Relaxed crystal structures

TaW2N5 (I4mm), relaxed in r2SCAN:
{"group": "I4mm", "cell": {"a": 2.946, "c": 21.061}, "sites": [["Ta", "2a", 0, 0, 0], ["W", "2a", 0, 0, 0.1765], ["W", "2a", 0, 0, 0.36], ["N", "2a", 0, 0, 0.0884], ["N", "2a", 0, 0, 0.279], ["N", "2a", 0, 0, 0.4815], ["N", "2a", 0, 0, 0.6824], ["N", "2a", 0, 0, 0.8817]]}

TaW2N5 (Cmcm), relaxed in r2SCAN:
{"group": "Cmcm", "cell": {"a": 3.729, "b": 10.112, "c": 10.461}, "sites": [["Ta", "4c", 0, 0.2115, 0.25], ["W", "8f", 0, 0.1176, 0.5535], ["N", "4c", 0, 0.7821, 0.25], ["N", "8f", 0, 0.0561, 0.1268], ["N", "8f", 0, 0.3217, 0.0651]]}

TaW2N5 (Cmcm), relaxed in r2SCAN:
{"group": "Cmcm", "cell": {"a": 14.736, "b": 5.122, "c": 10.235}, "sites": [["Ta", "4a", 0, 0, 0], ["Ta", "4c", 0, 0.3495, 0.25], ["W", "8g", 0.1956, 0.3121, 0.25], ["W", "8g", 0.3966, 0.3262, 0.25], ["N", "8f", 0, 0.6842, 0.1284], ["N", "16h", 0.2013, 0.6553, 0.1427], ["N", "16h", 0.4036, 0.6536, 0.1284]]}

TaW2N5 (P3m1), relaxed in r2SCAN:
{"group": "P3m1", "cell": {"a": 2.918, "c": 10.697}, "sites": [["N", "1a", 0, 0, 0], ["Ta", "1b", "1/3", "2/3", 0.1432], ["N", "1a", 0, 0, 0.2632], ["N", "1a", 0, 0, 0.3953], ["W", "1b", "1/3", "2/3", 0.5112], ["N", "1a", 0, 0, 0.627], ["N", "1a", 0, 0, 0.7591], ["W", "1b", "1/3", "2/3", 0.8754]]}

TaW2N5 (P3), relaxed in r2SCAN:
{"group": "P3", "cell": {"a": 5.091, "c": 11.871}, "sites": [["W", "3d", 0.6712, 0.0001, 0], ["N", "3d", 0.336, -0.0094, 0.1058], ["W", "1b", "1/3", "2/3", 0.2102], ["N", "3d", 0.644, -0.0048, 0.3083], ["Ta", "1a", 0, 0, 0.373], ["Ta", "1c", "2/3", "1/3", 0.4061], ["N", "3d", 0.3087, -0.0123, 0.5022], ["Ta", "1a", 0, 0, 0.6296], ["W", "1b", "1/3", "2/3", 0.5873], ["N", "3d", 0.6417, 1.002, 0.6914], ["W", "1c", "2/3", "1/3", 0.7865], ["N", "3d", 0.3457, 0.0098, 0.8946]]}

TaW2N5 (C2/m), relaxed in r2SCAN:
{"group": "C2/m", "cell": {"a": 10.055, "b": 3.844, "c": 9.722, "beta": 90.37}, "sites": [["W", "4i", 0.1239, 0, 0.0456], ["Ta", "4i", 0.7813, 0, 0.2666], ["W", "4i", 0.0553, 0, 0.3693], ["N", "4i", 0.6737, 0, 0.0482], ["N", "4i", 0.2307, 0, 0.2366], ["N", "4i", 0.5822, 0, 0.3455], ["N", "4i", 0.9577, 0, 0.152], ["N", "4i", 0.8675, 0, 0.4458]]}

TaW2N5 (P31m), relaxed in r2SCAN:
{"group": "P31m", "cell": {"a": 5.069, "c": 11.43}, "sites": [["N", "3c", 0.6719, 0, 0], ["Ta", "1a", 0, 0, 0.1152], ["N", "3c", 0.3244, 0, 0.2234], ["W", "3c", 0.6624, 0, 0.3325], ["N", "3c", 0.3305, 0, 0.4417], ["N", "3c", 0.3354, 0, 0.5653], ["W", "3c", 0.6705, 0, 0.6742], ["N", "3c", 0.3455, 0, 0.7856], ["Ta", "2b", "1/3", "2/3", 0.9198]]}

TaW2N5 (Pca21), relaxed in r2SCAN:
{"group": "Pca2_1", "cell": {"a": 5.805, "b": 11.59, "c": 5.022}, "sites": [["Ta", "4a", 0.0584, 0.0942, 0], ["N", "4a", 0.1442, 0.014, 0.6528], ["N", "4a", 0.1301, 0.2206, 0.2904], ["N", "4a", 0.6187, 0.2234, 0.3023], ["W", "4a", 0.1251, 0.3317, 0.6278], ["W", "4a", 0.6267, 0.3304, 0.6347], ["N", "4a", 0.1248, 0.4396, 0.296], ["N", "4a", 0.6229, 0.4388, 0.2998]]}

TaW2N5 (P21/c), relaxed in r2SCAN:
{"group": "P2_1/c", "cell": {"a": 11.903, "b": 5.656, "c": 5.047, "beta": 103.33}, "sites": [["Ta", "4e", 0.085, -0.0063, 0.2997], ["N", "4e", -0.0029, 0.7549, 0.481], ["N", "4e", 0.2222, 0.1146, 0.5909], ["N", "4e", 0.2208, 0.6115, 0.6068], ["W", "4e", 0.33, 0.1269, -0.0123], ["W", "4e", 0.3321, 0.6293, -0.007], ["N", "4e", 0.4396, 0.1228, 0.716], ["N", "4e", 0.4401, 0.621, 0.7186]]}

TaW2N5 (Pbca), relaxed in r2SCAN:
{"group": "Pbca", "cell": {"a": 23.135, "b": 5.81, "c": 5.026}, "sites": [["Ta", "8c", 0.2029, 0.059, 0.9517], ["N", "8c", 0.243, 0.1438, 0.6045], ["N", "8c", 0.1396, 0.1302, 0.2423], ["N", "8c", 0.1381, 0.6184, 0.255], ["W", "8c", 0.0838, 0.1252, 0.5799], ["W", "8c", 0.0846, 0.6267, 0.5875], ["N", "8c", 0.03, 0.1249, 0.2471], ["N", "8c", 0.0304, 0.6229, 0.2536]]}

TaW2N5 (Pca21), relaxed in r2SCAN:
{"group": "Pca2_1", "cell": {"a": 5.802, "b": 12.347, "c": 4.996}, "sites": [["N", "4a", 0.1144, 0.0034, 0.667], ["W", "4a", 0.0578, 0.0969, -0.0241], ["N", "4a", 0.1486, 0.1785, 0.3192], ["N", "4a", 0.643, 0.2009, 0.3448], ["Ta", "4a", 0.5524, 0.276, -0.0126], ["N", "4a", 0.1171, 0.3976, 0.695], ["N", "4a", 0.6279, 0.3956, 0.7042], ["W", "4a", 0.1273, 0.4987, 0.3642]]}

TaW2N5 (P21/c), relaxed in r2SCAN:
{"group": "P2_1/c", "cell": {"a": 11.912, "b": 5.798, "c": 5.047, "beta": 100.29}, "sites": [["Ta", "4e", 0.1016, 0.0756, 0.4002], ["N", "4e", 0.0178, 0.1376, 0.7081], ["N", "4e", 0.2237, 0.131, 0.1378], ["N", "4e", 0.228, 0.6202, 0.132], ["W", "4e", 0.3348, 0.1247, 0.8507], ["W", "4e", 0.3327, 0.6264, 0.8425], ["N", "4e", 0.4408, 0.125, 0.228], ["N", "4e", 0.4399, 0.6234, 0.2212]]}

TaW2N5 (Pc), relaxed in r2SCAN:
{"group": "Pc", "cell": {"a": 26.557, "b": 5.8, "c": 5.029, "beta": 89.85}, "sites": [["N", "2a", 0.002, 0.8779, 0.333], ["N", "2a", 0.0018, 0.3719, 0.3382], ["W", "2a", 0.0429, 0.8721, 0.6621], ["W", "2a", 0.0442, 0.3775, 0.6727], ["N", "2a", 0.0972, 0.8845, 0.3273], ["N", "2a", 0.0944, 0.3826, 0.3313], ["Ta", "2a", 0.1398, 0.828, -0.0077], ["N", "2a", 0.1933, 0.8805, 0.674], ["N", "2a", 0.1946, 0.3688, 0.6682], ["W", "2a", 0.243, 0.8766, 0.335], ["W", "2a", 0.2413, 0.3767, 0.3349], ["N", "2a", 0.2898, 0.8672, 0.6653], ["N", "2a", 0.2907, 0.3793, 0.6745], ["Ta", "2a", 0.3461, 0.3095, 0.9653], ["N", "2a", 0.381, 0.3933, 0.3129], ["N", "2a", 0.3934, 0.8933, 0.3128], ["Ta", "2a", 0.4283, 0.8095, 0.9641], ["N", "2a", 0.4838, 0.8793, 0.6717], ["N", "2a", 0.4846, 0.3672, 0.6626], ["W", "2a", 0.5332, 0.8767, 0.3309], ["W", "2a", 0.5314, 0.3766, 0.331], ["N", "2a", 0.5798, 0.8688, 0.6628], ["N", "2a", 0.5811, 0.3805, 0.6686], ["Ta", "2a", 0.6346, 0.328, -0.0147], ["N", "2a", 0.6801, 0.8826, 0.323], ["N", "2a", 0.6772, 0.3845, 0.3193], ["W", "2a", 0.7303, 0.8774, 0.6631], ["W", "2a", 0.7316, 0.3722, 0.6525], ["N", "2a", 0.7726, 0.8721, 0.3274], ["N", "2a", 0.7724, 0.3778, 0.3224], ["N", "2a", 0.8864, 0.2159, 0.1799], ["N", "2a", 0.8882, 0.285, -0.0222]]}

TaMo2N5 (Pca21), relaxed in r2SCAN:
{"group": "Pca2_1", "cell": {"a": 5.799, "b": 11.554, "c": 5.018}, "sites": [["Ta", "4a", 0.0614, 0.0947, 0], ["N", "4a", 0.1422, 0.0138, 0.6527], ["N", "4a", 0.1306, 0.2206, 0.2936], ["N", "4a", 0.6186, 0.2241, 0.3066], ["Mo", "4a", 0.1252, 0.3319, 0.6314], ["Mo", "4a", 0.6264, 0.3306, 0.6386], ["N", "4a", 0.1248, 0.4404, 0.2999], ["N", "4a", 0.6231, 0.4396, 0.3034]]}

TaMo2N5 (Pca21), relaxed in r2SCAN:
{"group": "Pca2_1", "cell": {"a": 5.819, "b": 12.336, "c": 4.983}, "sites": [["N", "4a", 0.1098, 0.0003, 0.667], ["Mo", "4a", 0.0505, 0.0981, -0.0272], ["N", "4a", 0.1512, 0.1783, 0.3183], ["N", "4a", 0.6469, 0.2021, 0.3459], ["Ta", "4a", 0.5471, 0.2762, -0.0135], ["N", "4a", 0.1171, 0.3983, 0.6975], ["N", "4a", 0.6268, 0.3959, 0.7081], ["Mo", "4a", 0.1275, 0.4992, 0.3674]]}

TaW2N5 (Pca21), relaxed in r2SCAN:
{"group": "Pca2_1", "cell": {"a": 5.76, "b": 12.676, "c": 5.128}, "sites": [["Ta", "4a", 0.0855, 0.0874, 0], ["W", "4a", 0.075, 0.719, 0.2315], ["W", "4a", 0.1269, 0.493, 0.2363], ["N", "4a", 0.1127, 0.3999, 0.8918], ["N", "4a", 0.1235, 0.0173, 0.3292], ["N", "4a", 0.1297, 0.5996, 0.914], ["N", "4a", 0.1447, 0.1906, 0.6406], ["N", "4a", 0.148, 0.7904, 0.5386]]}
